Relaxed point defects in BeZn3Te4 (I-42m)

Each is one defect in a periodic cell, named by the atoms that it adds and removes. Nearby atoms may have rearranged, and its site needn't be the most stable one. Unless it was free, the lattice is the bulk crystal's, which may come from another functional.

One Te vacancy (Be6Te23Zn18, charge +2), relaxed in r2SCAN:
47
Lattice="3.0012 -9.0037 -5.9888 3.0012 9.0037 -5.9888 9.0037 -3.0012 5.9888" pbc="T T T"
Zn 6.012 -3.028 -9.041
Zn 9.359 -0.3 -8.63
Zn 5.719 3.345 -8.638
Te 4.403 -4.421 -7.446
Te 7.534 -1.601 -7.406
Te 4.408 1.54 -7.406
Zn 6.369 -5.644 -6.325
Be 3.032 -2.965 -5.995
Be 9.022 -2.991 -5.978
Be 8.998 2.987 -5.953
Zn 5.96 5.981 -5.957
Zn 6.016 0.019 -5.94
Zn 12.006 -0.028 -5.939
Te 13.561 -4.436 -4.554
Te 4.423 -1.564 -4.553
Te 4.425 4.383 -4.558
Te 7.628 -4.377 -4.494
Te 10.417 -1.563 -4.548
Te 7.594 1.575 -4.547
Zn 9.064 -6.015 -3.007
Zn 11.975 -2.988 -3.022
Zn 5.993 -2.944 -3.001
Zn 2.976 0.022 -3.037
Zn 9.001 0.005 -2.976
Zn 6.033 2.993 -2.999
Zn 11.988 2.971 -3.037
Zn 8.977 5.975 -3.035
Te 10.553 -10.565 -1.47
Te 1.437 -1.448 -1.474
Te 7.477 -7.379 -1.402
Te 10.598 -4.576 -1.437
Te 4.632 -4.541 -1.402
Te 7.421 -1.411 -1.429
Te 4.578 1.393 -1.448
Te 10.591 1.418 -1.44
Te 7.42 4.586 -1.431
Be 11.636 5.635 -0.382
Zn 8.991 -3.007 -0.02
Be 6.025 0.012 0.002
Be 11.98 -0.016 -0.003
Zn 8.979 2.968 -0.019
Te 10.618 -7.436 1.392
Te 7.431 -4.581 1.426
Te 4.557 -1.414 1.392
Te 10.563 -1.434 1.411
Te 7.43 1.407 1.434
Zn 9.019 -0.029 2.953

One Te vacancy (Be6Te23Zn18, charge -2), loosely relaxed in r2SCAN:
47
Lattice="3.0012 -9.0037 -5.9888 3.0012 9.0037 -5.9888 9.0037 -3.0012 5.9888" pbc="T T T"
Zn 6.169 2.47 -8.95
Zn 6.087 -3.046 -8.786
Te 7.68 -1.46 -7.509
Te 4.531 -4.557 -7.29
Te 4.345 1.538 -7.277
Be 8.986 -2.9 -6.023
Zn 6.041 -0.107 -5.998
Be 3.051 -3.118 -5.947
Be 2.974 3.006 -5.912
Zn 6.193 -6.34 -5.741
Te 7.684 -4.36 -4.576
Te 10.472 -1.549 -4.555
Te 7.638 1.558 -4.587
Te 13.6 -4.459 -4.476
Te 4.443 -1.643 -4.511
Te 4.438 4.44 -4.518
Zn 5.124 -7.43 -3.945
Zn 8.957 -6.001 -2.958
Zn 6.034 -3.09 -2.961
Zn 3.057 0.001 -2.986
Zn 9.026 -0.007 -2.982
Zn 6.082 2.992 -3.044
Zn 11.989 -2.988 -2.941
Te 7.289 -7.436 -1.574
Te 4.735 1.369 -1.51
Te 10.532 -10.557 -1.432
Te 10.636 -4.669 -1.401
Te 4.548 -4.602 -1.412
Te 7.488 -1.484 -1.419
Te 1.448 -1.437 -1.417
Te 10.592 1.439 -1.4
Te 7.439 4.622 -1.449
Be 11.666 5.689 -0.289
Zn 8.924 -8.864 -0.027
Be 6.059 -5.988 -0.047
Zn 9.061 -3.065 0.01
Be 6.034 -0.09 0.001
Zn 8.969 3.017 0.021
Zn 3.127 -2.981 0.097
Te 10.673 -7.575 1.492
Te 7.457 -4.593 1.459
Te 10.567 -1.434 1.495
Te 4.489 -1.264 1.49
Te 7.436 1.41 1.459
Zn 5.932 -2.929 2.89
Zn 9.077 -6.075 2.954
Zn 9.041 0.039 3.06

One Te vacancy (Be6Te23Zn18, charge +1, atomic moments summing to 0.3 μB), loosely relaxed in r2SCAN:
47
Lattice="3.0012 -9.0037 -5.9888 3.0012 9.0037 -5.9888 9.0037 -3.0012 5.9888" pbc="T T T"
Zn 6.039 -3.015 -8.983
Zn 6.057 3.014 -8.872
Te 4.41 -4.435 -7.423
Te 7.583 -1.547 -7.446
Te 4.448 1.554 -7.431
Zn 6.286 -5.733 -6.202
Be 3.018 -3.001 -5.967
Be 9.018 -2.966 -6.003
Zn 6.022 -0.005 -5.972
Zn 11.998 -0.007 -5.957
Be 3.013 2.994 -6.01
Be 9.031 3.005 -5.956
Zn 6.012 5.981 -5.941
Te 4.426 4.401 -4.552
Te 13.564 -4.453 -4.537
Te 7.633 -4.369 -4.495
Te 4.432 -1.574 -4.543
Te 10.424 -1.567 -4.544
Te 7.591 1.578 -4.548
Zn 5.904 -8.849 -3.001
Zn 9.029 -6.021 -2.965
Zn 6.001 -2.96 -2.971
Zn 11.987 -2.989 -2.997
Zn 2.978 0.006 -3.02
Zn 8.994 0.004 -2.978
Zn 12.027 2.937 -3.032
Zn 6.017 2.992 -2.996
Zn 8.941 6.014 -3.031
Te 10.561 -10.574 -1.459
Te 1.441 -1.464 -1.453
Te 7.434 -7.409 -1.409
Te 4.632 -4.563 -1.4
Te 10.603 -4.588 -1.421
Te 7.424 -1.411 -1.405
Te 4.573 1.393 -1.43
Te 10.591 1.415 -1.438
Te 7.411 4.586 -1.433
Be 11.675 5.659 -0.329
Zn 9.003 -3.012 0
Be 5.992 -0.015 0.029
Zn 8.975 2.973 -0.017
Te 10.669 -7.507 1.438
Te 10.591 -1.427 1.409
Te 7.418 1.413 1.444
Te 7.441 -4.572 1.461
Te 4.491 -1.351 1.459
Zn 9.021 -0.026 2.958

One Te vacancy (Be6Te23Zn18, charge -1, atomic moments summing to 0.5 μB), relaxed in r2SCAN:
47
Lattice="3.0012 -9.0037 -5.9888 3.0012 9.0037 -5.9888 9.0037 -3.0012 5.9888" pbc="T T T"
Zn 6.198 2.758 -8.969
Zn 6.105 -3.055 -8.825
Te 7.677 -1.478 -7.514
Te 4.446 1.549 -7.379
Te 4.511 -4.55 -7.312
Be 8.979 -2.934 -6.04
Zn 6.057 -0.103 -6.005
Be 3.029 2.985 -5.966
Be 3.059 -3.094 -5.948
Zn 6.08 6.037 -5.868
Zn 6.082 -6.187 -5.777
Te 10.453 -1.58 -4.553
Te 7.611 1.553 -4.555
Te 13.599 -4.486 -4.493
Te 7.657 -4.388 -4.549
Te 4.45 -1.625 -4.517
Te 4.446 4.409 -4.523
Zn 5.259 -7.419 -3.775
Zn 6.038 -3.047 -2.96
Zn 12.014 -2.993 -2.967
Zn 3.045 -0.005 -2.983
Zn 9.021 -0.018 -2.982
Zn 6.039 2.97 -2.994
Zn 8.992 -6.011 -2.935
Te 10.538 -10.587 -1.457
Te 7.298 -7.432 -1.545
Te 4.574 -4.566 -1.382
Te 10.652 -4.646 -1.403
Te 1.446 -1.465 -1.436
Te 7.473 -1.459 -1.404
Te 4.641 1.383 -1.424
Te 10.607 1.407 -1.415
Te 7.436 4.59 -1.437
Be 11.648 5.639 -0.325
Zn 8.92 -8.949 -0.046
Be 6.05 -6.003 -0.008
Zn 9.051 -3.062 0.007
Be 6.01 -0.084 0.03
Zn 8.976 2.972 0.009
Te 10.665 -7.575 1.45
Te 7.455 -4.594 1.465
Te 10.606 -1.447 1.451
Te 4.464 -1.263 1.504
Te 7.439 1.394 1.472
Zn 5.905 -2.947 2.891
Zn 9.063 -6.094 2.954
Zn 9.058 -0.006 3.025

One Te vacancy (Be6Te23Zn18, charge -3, atomic moments summing to 0.5 μB), loosely relaxed in r2SCAN:
47
Lattice="3.0012 -9.0037 -5.9888 3.0012 9.0037 -5.9888 9.0037 -3.0012 5.9888" pbc="T T T"
Zn 6.055 -3.041 -8.84
Te 7.694 -1.518 -7.502
Te 4.533 1.579 -7.421
Te 4.502 -4.501 -7.299
Be 3.071 -3.041 -5.961
Be 9.017 -2.949 -6.021
Zn 6.094 -0.095 -6.012
Be 3.071 2.957 -5.97
Zn 5.926 -6.172 -5.343
Zn 4.188 -7.746 -4.858
Te 10.519 -1.574 -4.556
Te 13.58 -4.537 -4.524
Te 7.721 -4.364 -4.491
Te 4.477 -1.591 -4.49
Te 7.641 1.555 -4.54
Te 4.465 4.402 -4.523
Zn 3.355 -6.178 -3.144
Zn 12.095 -3.013 -2.971
Zn 9.064 -0.035 -2.986
Zn 6.018 2.933 -2.953
Zn 8.997 -6.035 -2.877
Zn 6.079 -3.032 -2.937
Zn 3.052 -0.007 -2.891
Te 7.348 -7.49 -1.509
Te 10.548 -10.649 -1.448
Te 4.63 -4.592 -1.395
Te 10.656 -4.595 -1.39
Te 1.412 -1.491 -1.438
Te 7.492 -1.433 -1.378
Te 10.63 1.395 -1.412
Te 7.461 4.568 -1.435
Te 4.595 1.437 -1.329
Zn 9.01 -8.922 -0.08
Be 6.108 -6.03 -0.019
Zn 3.08 -2.981 0.041
Be 5.978 -0.071 0.037
Be 11.925 5.883 0.002
Zn 9.067 -3.034 0.053
Zn 8.982 2.946 0.058
Te 10.679 -7.51 1.435
Te 7.454 -4.59 1.469
Te 10.629 -1.428 1.491
Te 4.455 -1.305 1.475
Te 7.421 1.367 1.5
Zn 5.921 -2.914 2.898
Zn 9.089 -6.068 2.954
Zn 9.038 -0.004 3.099

One Be vacancy (Be5Te24Zn18, charge -2), relaxed in r2SCAN:
47
Lattice="3.0012 -9.0037 -5.9888 3.0012 9.0037 -5.9888 9.0037 -3.0012 5.9888" pbc="T T T"
Zn 5.916 -2.989 -9.004
Te 7.594 -1.581 -7.457
Te 4.423 -4.461 -7.412
Te 4.423 1.579 -7.442
Be 3.007 -3.036 -5.992
Be 9.015 -2.985 -6.004
Zn 6.024 0.003 -6.024
Zn 5.976 -6.038 -5.894
Te 4.407 -7.604 -4.573
Te 7.604 -4.409 -4.555
Te 13.595 -4.419 -4.574
Te 4.451 -1.585 -4.582
Te 10.446 -1.58 -4.556
Te 4.42 4.431 -4.563
Te 7.581 1.586 -4.549
Zn 5.985 -8.918 -3.029
Zn 3.092 -6.037 -3.017
Zn 9.006 -6.008 -2.987
Zn 12.039 -3.083 -3.023
Zn 6.013 -3.003 -2.996
Zn 2.971 -0.088 -2.98
Zn 9.035 0 -2.998
Zn 5.982 3.016 -2.983
Te 10.592 -10.607 -1.419
Te 7.429 -7.41 -1.409
Te 4.604 -4.577 -1.419
Te 10.575 -4.586 -1.41
Te 1.407 -1.411 -1.424
Te 7.437 -1.419 -1.427
Te 4.556 1.42 -1.446
Te 10.587 1.431 -1.429
Te 7.433 4.59 -1.442
Zn 9.052 -9.034 -0.074
Zn 2.967 -2.972 -0.084
Be 6.022 -5.985 0.014
Zn 9.002 -3.014 0.044
Be 5.972 0.001 -0.012
Be 12.002 -0.013 -0.002
Zn 9.021 3.031 0.076
Te 10.599 -7.458 1.431
Te 4.546 -1.415 1.408
Te 7.401 1.419 1.417
Te 7.422 -4.579 1.477
Te 10.581 -1.423 1.455
Zn 9.096 -5.995 3.015
Zn 6.01 -2.904 3.011
Zn 8.918 -0.032 3.025

One Be vacancy (Be5Te24Zn18, charge -1, atomic moments summing to 0.7 μB), relaxed in r2SCAN:
47
Lattice="3.0012 -9.0037 -5.9888 3.0012 9.0037 -5.9888 9.0037 -3.0012 5.9888" pbc="T T T"
Zn 5.906 -2.969 -9.002
Te 7.59 -1.581 -7.457
Te 4.427 1.572 -7.451
Te 4.428 -4.449 -7.412
Be 3.006 -3.029 -5.985
Be 9.013 -2.986 -5.997
Zn 6.015 -0.002 -6.019
Be 3.007 2.993 -6
Be 9.009 3.009 -5.962
Zn 5.986 -6.024 -5.893
Te 4.411 -7.604 -4.602
Te 7.607 -4.409 -4.552
Te 13.604 -4.403 -4.614
Te 4.447 -1.588 -4.572
Te 4.41 4.44 -4.559
Te 10.449 -1.59 -4.548
Te 7.574 1.577 -4.549
Zn 5.973 -8.917 -3.015
Zn 3.094 -6.049 -3.011
Zn 9.008 -6.01 -2.981
Zn 12.048 -3.101 -3.018
Zn 6.015 -3.004 -2.989
Zn 2.98 -0.058 -2.987
Zn 9.03 -0.002 -2.992
Zn 5.984 3.014 -2.982
Te 10.585 -10.593 -1.457
Te 1.409 -1.409 -1.451
Te 7.434 -7.419 -1.409
Te 4.593 -4.573 -1.421
Te 10.577 -4.59 -1.414
Te 7.435 -1.42 -1.428
Te 4.56 1.427 -1.442
Te 10.584 1.43 -1.433
Te 7.426 4.585 -1.439
Zn 9.045 -9.038 -0.019
Zn 2.965 -2.969 -0.036
Zn 9.003 -3.015 0.03
Be 5.978 -0.001 -0.008
Zn 9.022 3.025 0.078
Te 10.607 -7.456 1.439
Te 4.547 -1.404 1.42
Te 10.588 -1.422 1.43
Te 7.403 1.416 1.424
Te 7.421 -4.584 1.46
Zn 9.067 -5.999 3.013
Zn 6 -2.943 3.007
Zn 8.964 -0.023 3.01

One interstitial Te atom (Be6Te25Zn18, charge -2), loosely relaxed in r2SCAN:
49
Lattice="3.0012 -9.0037 -5.9888 3.0012 9.0037 -5.9888 9.0037 -3.0012 5.9888" pbc="T T T"
Be 6.304 -0.09 -11.666
Zn 5.957 3.004 -9.006
Zn 5.985 -3.191 -8.87
Zn 9.012 -0.14 -8.923
Te 4.381 1.582 -7.416
Te 4.366 -4.549 -7.341
Te 7.507 -1.623 -7.344
Zn 5.594 5.656 -6.198
Be 3 -3.021 -5.964
Be 9.023 -2.978 -5.993
Zn 5.949 -0.002 -5.957
Zn 6.074 -5.987 -5.902
Te 7.585 1.559 -4.582
Te 7.606 -4.362 -4.496
Te 4.411 -1.586 -4.512
Te 10.474 -1.601 -4.548
Te 4.288 4.21 -4.514
Te 4.555 -7.517 -4.386
Te 13.81 -4.452 -4.383
Zn 9.113 -6.04 -3.085
Zn 12.043 -3.06 -2.999
Zn 9.039 -0.013 -3.034
Zn 6.007 -2.958 -2.939
Zn 3.044 -0.008 -2.895
Zn 6.041 2.985 -2.947
Te 7.435 4.833 -1.678
Te 7.515 -7.513 -1.463
Te 4.561 -4.634 -1.474
Te 1.305 -1.472 -1.544
Te 10.595 1.463 -1.494
Te 10.598 -4.59 -1.41
Te 7.483 -1.354 -1.431
Te 4.665 1.427 -1.342
Te 10.75 -10.951 -0.967
Zn 9.327 3.568 -0.342
Be 6.01 -6.096 -0.105
Zn 9.16 -9.121 -0.022
Zn 8.98 -3.015 0.006
Be 11.878 -0.076 0.008
Be 6.495 0.384 0.074
Te 3.817 -1.573 1.054
Te 7.797 2.169 1.086
Te 7.302 -4.588 1.305
Te 10.559 -7.401 1.435
Te 10.56 -1.513 1.489
Te 6.668 -0.533 2.253
Zn 5.629 -2.841 2.425
Zn 8.886 -5.951 2.856
Zn 8.982 -0.368 3.291

One interstitial Te atom (Be6Te25Zn18, charge -1, atomic moments summing to 0.6 μB), loosely relaxed in r2SCAN:
49
Lattice="3.0012 -9.0037 -5.9888 3.0012 9.0037 -5.9888 9.0037 -3.0012 5.9888" pbc="T T T"
Zn 6.088 -3.09 -8.93
Zn 8.846 0.037 -8.777
Te 4.399 -4.485 -7.454
Te 4.429 1.578 -7.442
Te 7.436 -1.577 -7.189
Zn 5.764 5.793 -6.277
Zn 6.059 -5.944 -6.008
Be 3.048 -3.018 -6.019
Be 9.045 -2.976 -5.962
Zn 5.904 0.042 -5.859
Be 3.227 -8.998 -5.826
Te 10.523 -1.586 -4.574
Te 7.601 1.61 -4.569
Te 4.291 4.231 -4.626
Te 4.562 -7.497 -4.486
Te 7.628 -4.403 -4.542
Te 13.81 -4.376 -4.464
Te 4.365 -1.573 -4.492
Te 6.408 6.924 -4.136
Zn 9.086 0.019 -3.091
Zn 3.02 -5.989 -3.019
Zn 9.075 -6.015 -3.046
Zn 6.039 -2.958 -3.017
Zn 12.074 -3.04 -3.015
Zn 2.999 0.055 -2.961
Zn 6.031 3.053 -3.012
Te 4.636 -4.588 -1.485
Te 1.38 -1.397 -1.514
Te 7.539 -1.379 -1.535
Te 10.644 1.438 -1.513
Te 7.495 -7.437 -1.427
Te 10.623 -4.584 -1.445
Te 4.646 1.447 -1.422
Te 7.5 4.619 -1.429
Te 10.784 -10.688 -1.203
Be 6.407 0.276 -0.137
Zn 9.331 3.281 -0.127
Zn 9.106 -9.045 -0.023
Be 6.028 -6.024 -0.038
Zn 9.005 -3.016 -0.036
Be 11.895 -0.116 -0.048
Te 7.778 1.834 1.282
Te 10.624 -7.419 1.407
Te 7.433 -4.608 1.366
Te 10.503 -1.46 1.436
Te 6.031 -0.75 1.931
Zn 9.027 -5.993 2.893
Zn 8.768 -0.07 2.891
Zn 6.188 -3.065 3.067

Te in place of one Be atom (Be5Te25Zn18, charge +2), loosely relaxed in r2SCAN:
48
Lattice="3.0012 -9.0037 -5.9888 3.0012 9.0037 -5.9888 9.0037 -3.0012 5.9888" pbc="T T T"
Zn 6.089 -3.109 -8.876
Zn 9.109 -0.066 -8.876
Zn 5.925 3.098 -8.878
Te 4.407 -4.458 -7.378
Te 7.603 -1.584 -7.406
Te 4.427 1.585 -7.394
Zn 6.113 -5.927 -6.022
Be 3.003 -2.981 -5.991
Be 9.024 -2.992 -5.979
Zn 6.035 0.005 -5.989
Be 8.987 2.993 -5.974
Zn 11.936 0.051 -5.929
Zn 6.049 5.908 -5.948
Te 4.46 -1.586 -4.591
Te 7.581 1.577 -4.553
Te 4.423 4.406 -4.556
Te 7.619 -4.387 -4.533
Te 10.429 -1.573 -4.542
Te 4.644 -7.359 -4.302
Te 13.322 -4.688 -4.265
Zn 3.104 0.093 -3.122
Zn 11.93 2.898 -3.096
Zn 8.887 5.947 -3.105
Zn 9.003 -5.988 -2.987
Zn 6.021 -2.977 -3
Zn 8.981 -0.002 -2.994
Zn 6.022 2.997 -3.001
Zn 11.895 -2.926 -2.868
Te 10.346 -10.332 -1.719
Te 1.667 -1.652 -1.719
Te 7.429 -7.383 -1.402
Te 4.629 -4.575 -1.429
Te 10.538 -4.587 -1.385
Te 7.414 -1.414 -1.432
Te 4.581 1.431 -1.447
Te 10.577 1.412 -1.441
Te 7.415 4.597 -1.44
Zn 8.92 2.927 -0.086
Zn 8.956 -2.999 0.002
Be 5.98 -0.013 -0.034
Be 11.997 0.006 -0.009
Te 11.982 5.974 -0.007
Te 10.606 -7.453 1.394
Te 7.409 -4.581 1.435
Te 4.521 -1.407 1.377
Te 10.568 -1.42 1.391
Te 7.367 1.425 1.407
Zn 9.087 0.101 2.873

Zn in place of one Te atom (Be6Te23Zn19, charge +2), loosely relaxed in r2SCAN:
48
Lattice="3.0012 -9.0037 -5.9888 3.0012 9.0037 -5.9888 9.0037 -3.0012 5.9888" pbc="T T T"
Zn 6.009 -3.037 -9.014
Zn 9.168 -0.142 -8.788
Zn 5.869 3.163 -8.79
Te 4.399 -4.43 -7.429
Te 7.532 -1.583 -7.415
Te 4.42 1.54 -7.413
Zn 6.331 -5.682 -6.28
Be 3.022 -2.979 -5.98
Be 9.035 -2.977 -5.981
Zn 11.988 -0.007 -5.968
Be 9.001 2.999 -5.958
Zn 5.966 5.983 -5.97
Zn 6.006 0.007 -5.93
Te 4.429 4.395 -4.556
Te 7.626 -4.365 -4.503
Te 13.554 -4.448 -4.544
Te 4.419 -1.575 -4.54
Te 10.425 -1.556 -4.548
Te 7.592 1.579 -4.549
Zn 3.954 -8.041 -4.254
Zn 9.047 -6.009 -2.997
Zn 5.991 -2.955 -2.98
Zn 11.968 -2.998 -3.002
Zn 2.981 0.017 -3.024
Zn 8.993 0.005 -2.977
Zn 6.032 2.996 -2.999
Zn 11.993 2.979 -3.011
Zn 8.983 5.99 -3.007
Te 10.574 -10.553 -1.445
Te 7.437 -7.385 -1.427
Te 4.611 -4.566 -1.417
Te 10.591 -4.583 -1.425
Te 1.439 -1.428 -1.448
Te 7.417 -1.409 -1.418
Te 4.581 1.397 -1.441
Te 10.593 1.418 -1.44
Te 7.418 4.595 -1.431
Be 11.755 5.758 -0.237
Zn 8.992 -3.002 -0.011
Be 6.013 0.008 0.013
Be 11.99 0.001 -0.002
Zn 8.967 2.959 -0.043
Te 10.618 -7.457 1.409
Te 7.433 -4.573 1.438
Te 4.537 -1.407 1.41
Te 10.577 -1.43 1.41
Te 7.427 1.414 1.44
Zn 9.024 -0.023 2.958

Zn in place of one Te atom (Be6Te23Zn19, charge -2), relaxed in r2SCAN:
48
Lattice="3.0012 -9.0037 -5.9888 3.0012 9.0037 -5.9888 9.0037 -3.0012 5.9888" pbc="T T T"
Zn 6.022 -3.016 -8.836
Zn 6.355 2.479 -8.84
Te 7.648 -1.478 -7.501
Te 4.507 -4.573 -7.297
Te 4.388 1.536 -7.317
Be 8.959 -2.936 -6.031
Zn 6.026 -0.112 -5.986
Zn 12.034 -0.038 -5.984
Be 3.04 -3.141 -5.942
Be 2.977 2.99 -5.941
Zn 6.102 -6.405 -5.702
Zn 3.998 -7.639 -5.013
Te 7.638 -4.402 -4.576
Te 7.612 1.553 -4.56
Te 13.562 -4.488 -4.537
Te 4.432 -1.657 -4.51
Te 10.442 -1.592 -4.539
Te 4.404 4.432 -4.524
Zn 5.714 -7.408 -3.382
Zn 9.027 -5.959 -2.973
Zn 6.024 -3.086 -2.957
Zn 12.036 -3.026 -2.966
Zn 3.006 -0.049 -2.971
Zn 9.006 -0.028 -2.971
Zn 6.031 2.993 -3.027
Te 10.453 -10.628 -1.55
Te 1.361 -1.468 -1.479
Te 4.668 1.363 -1.503
Te 7.43 -7.351 -1.4
Te 10.648 -4.643 -1.377
Te 7.459 -1.489 -1.403
Te 10.571 1.41 -1.414
Te 7.4 4.596 -1.448
Te 4.554 -4.563 -1.344
Be 11.824 5.926 -0.157
Be 6.037 -5.945 0.042
Zn 9.036 -3.065 0.037
Be 5.978 -0.084 -0.004
Zn 8.953 2.999 0.027
Zn 2.994 -2.928 0.052
Te 7.403 1.388 1.449
Te 10.699 -7.629 1.496
Te 7.426 -4.574 1.5
Te 10.569 -1.436 1.485
Te 4.387 -1.229 1.455
Zn 9.068 -6.119 2.94
Zn 5.813 -2.906 2.86
Zn 8.999 0.009 3.059

Zn in place of one Te atom (Be6Te23Zn19, charge -4), relaxed in r2SCAN:
48
Lattice="3.0012 -9.0037 -5.9888 3.0012 9.0037 -5.9888 9.0037 -3.0012 5.9888" pbc="T T T"
Zn 5.976 -2.953 -8.916
Te 4.464 -4.416 -7.37
Te 7.658 -1.551 -7.438
Te 4.473 1.681 -7.413
Zn 6.016 -0.005 -6.067
Be 8.985 -2.993 -5.972
Be 3 2.973 -5.971
Zn 5.645 -6.352 -5.217
Zn 4 -7.99 -4.768
Te 13.535 -4.448 -4.602
Te 10.486 -1.553 -4.578
Te 7.619 1.592 -4.58
Te 7.63 -4.41 -4.538
Te 4.455 -1.556 -4.547
Te 4.411 4.438 -4.534
Zn 5.72 -8.432 -3.259
Zn 3.608 -6.268 -3.26
Zn 6.045 -3.018 -2.988
Zn 12.103 -2.915 -2.976
Zn 9.049 0.009 -3.018
Zn 5.968 2.926 -2.979
Zn 8.996 -5.964 -2.945
Zn 3.054 0.017 -2.933
Te 10.521 -10.608 -1.518
Te 1.395 -1.467 -1.498
Te 7.418 4.579 -1.466
Te 7.452 -7.416 -1.399
Te 4.613 -4.554 -1.403
Te 10.637 -4.524 -1.444
Te 7.464 -1.399 -1.441
Te 10.594 1.442 -1.436
Te 4.555 1.457 -1.372
Be 11.875 5.895 -0.173
Zn 9.103 -8.942 0.006
Be 6.065 -5.959 -0.009
Be 12.017 -5.995 -0.032
Zn 3.02 -2.974 0.01
Zn 9.035 -2.986 0
Be 5.956 -0.033 -0.036
Zn 8.937 2.974 0.049
Te 10.676 -7.423 1.428
Te 7.447 -4.569 1.433
Te 4.533 -1.376 1.415
Te 10.57 -1.406 1.484
Te 7.37 1.389 1.456
Zn 9.081 -6.043 2.896
Zn 5.943 -2.946 2.886
Zn 9.013 0.062 3.069

Zn in place of one Te atom (Be6Te23Zn19, charge -3, atomic moments summing to 0.5 μB), relaxed in r2SCAN:
48
Lattice="3.0012 -9.0037 -5.9888 3.0012 9.0037 -5.9888 9.0037 -3.0012 5.9888" pbc="T T T"
Zn 5.979 -2.976 -8.878
Zn 6.453 2.481 -8.933
Te 7.651 -1.497 -7.484
Te 4.482 -4.483 -7.338
Te 4.402 1.583 -7.346
Be 3.02 -3.082 -5.967
Be 8.968 -2.961 -6.013
Zn 6.019 -0.065 -6.012
Be 2.98 2.987 -5.944
Zn 5.983 -6.412 -5.501
Zn 3.994 -7.655 -4.991
Te 13.543 -4.461 -4.569
Te 7.635 -4.407 -4.552
Te 10.453 -1.572 -4.554
Te 7.611 1.574 -4.564
Te 4.44 -1.614 -4.523
Te 4.404 4.438 -4.525
Zn 5.642 -8.033 -3.311
Zn 6.022 -3.068 -2.972
Zn 12.044 -2.99 -2.974
Zn 3.018 -0.024 -2.952
Zn 9.026 -0.007 -2.989
Zn 6.002 2.971 -3.006
Zn 9.007 -5.962 -2.943
Te 10.481 -10.616 -1.526
Te 1.369 -1.465 -1.478
Te 7.408 4.589 -1.453
Te 7.443 -7.39 -1.389
Te 4.578 -4.588 -1.384
Te 10.634 -4.589 -1.391
Te 7.456 -1.452 -1.422
Te 4.626 1.4 -1.448
Te 10.582 1.427 -1.419
Be 11.856 5.923 -0.137
Zn 9.064 -8.978 0.016
Be 6.056 -5.957 0.021
Zn 3.006 -2.971 0.011
Zn 9.025 -3.023 0.027
Be 5.967 -0.068 -0.013
Zn 8.945 2.983 0.046
Te 4.431 -1.302 1.433
Te 10.693 -7.543 1.488
Te 7.425 -4.567 1.475
Te 10.566 -1.424 1.488
Te 7.378 1.389 1.46
Zn 9.077 -6.082 2.914
Zn 5.868 -2.912 2.878
Zn 9.003 0.035 3.072

Be in place of one Te atom (Be7Te23Zn18, charge +2), loosely relaxed in r2SCAN:
48
Lattice="3.0012 -9.0037 -5.9888 3.0012 9.0037 -5.9888 9.0037 -3.0012 5.9888" pbc="T T T"
Zn 6.005 -3.116 -8.875
Zn 5.703 3.214 -8.789
Te 7.608 -1.39 -7.686
Te 4.374 1.504 -7.455
Te 4.528 -4.627 -7.231
Be 9.031 -2.819 -6.253
Be 3.081 -3.065 -6.023
Zn 12.041 -0.176 -5.952
Zn 6.044 -0.052 -6.042
Be 8.986 2.942 -5.938
Zn 5.75 6.15 -5.814
Zn 5.928 -6.444 -5.527
Te 4.438 -1.587 -4.582
Te 10.343 -1.593 -4.59
Te 4.373 4.353 -4.565
Te 13.538 -4.534 -4.534
Te 7.599 -4.446 -4.539
Te 7.51 1.564 -4.547
Zn 5.917 -8.474 -3.493
Be 6.054 -6.054 -3.164
Zn 11.947 -3.031 -3.08
Zn 11.908 2.924 -3.068
Zn 8.877 5.991 -3.057
Zn 9.111 -5.985 -2.971
Zn 6.064 -2.902 -3.044
Zn 3.04 0.032 -3.032
Zn 8.947 0.006 -3.006
Zn 5.926 2.966 -2.962
Te 4.666 -4.679 -1.56
Te 1.388 -1.466 -1.555
Te 10.548 -10.635 -1.516
Te 10.536 1.396 -1.459
Te 7.373 4.563 -1.462
Te 7.42 -7.416 -1.44
Te 10.648 -4.603 -1.415
Te 7.453 -1.448 -1.41
Te 4.518 1.396 -1.352
Be 11.593 5.562 -0.375
Zn 9.03 -3.046 0.005
Be 5.998 -0.04 -0.038
Be 11.953 -0.037 -0.05
Zn 8.919 2.937 -0.008
Te 10.546 -7.456 1.341
Te 7.37 -4.569 1.406
Te 4.485 -1.354 1.392
Te 10.576 -1.441 1.42
Te 7.416 1.354 1.465
Zn 9.091 0.013 3.023

Be in place of one Te atom (Be7Te23Zn18, charge +4), relaxed in r2SCAN:
48
Lattice="3.0012 -9.0037 -5.9888 3.0012 9.0037 -5.9888 9.0037 -3.0012 5.9888" pbc="T T T"
Zn 5.957 -3.079 -9.09
Zn 9.256 -0.367 -8.699
Zn 5.628 3.268 -8.711
Te 4.347 -4.449 -7.495
Te 7.468 -1.657 -7.432
Te 4.36 1.488 -7.447
Zn 6.253 -5.751 -6.428
Be 9.072 -2.938 -6.104
Zn 5.978 0.001 -5.983
Be 8.943 2.955 -5.892
Zn 12.164 -0.253 -5.81
Zn 5.706 6.157 -5.813
Te 13.532 -4.462 -4.591
Te 4.366 -1.584 -4.62
Te 10.349 -1.592 -4.556
Te 7.53 1.538 -4.56
Te 4.373 4.326 -4.596
Te 7.513 -4.489 -4.499
Zn 11.945 -3.037 -3.071
Zn 2.94 0.001 -3.093
Zn 11.92 2.912 -3.057
Zn 8.9 5.91 -3.052
Zn 9.185 -6.07 -3.031
Zn 5.935 -2.82 -3.026
Zn 8.951 0.011 -2.983
Zn 5.97 2.962 -3.022
Be 6.486 -5.51 -2.57
Te 10.519 -10.618 -1.552
Te 1.376 -1.462 -1.556
Te 10.566 -4.582 -1.451
Te 4.537 1.337 -1.495
Te 10.554 1.383 -1.467
Te 7.408 -7.419 -1.438
Te 4.581 -4.593 -1.445
Te 7.403 -1.433 -1.434
Te 7.365 4.525 -1.444
Be 11.591 5.603 -0.427
Be 12.003 -6.006 -0.064
Be 11.935 -0.057 -0.061
Zn 8.957 -3.04 -0.015
Be 5.973 -0.012 -0.043
Zn 8.976 2.941 -0.047
Te 10.573 -7.437 1.354
Te 7.388 -4.612 1.412
Te 10.534 -1.46 1.367
Te 4.531 -1.446 1.364
Te 7.409 1.356 1.37
Zn 8.998 -0.058 2.9
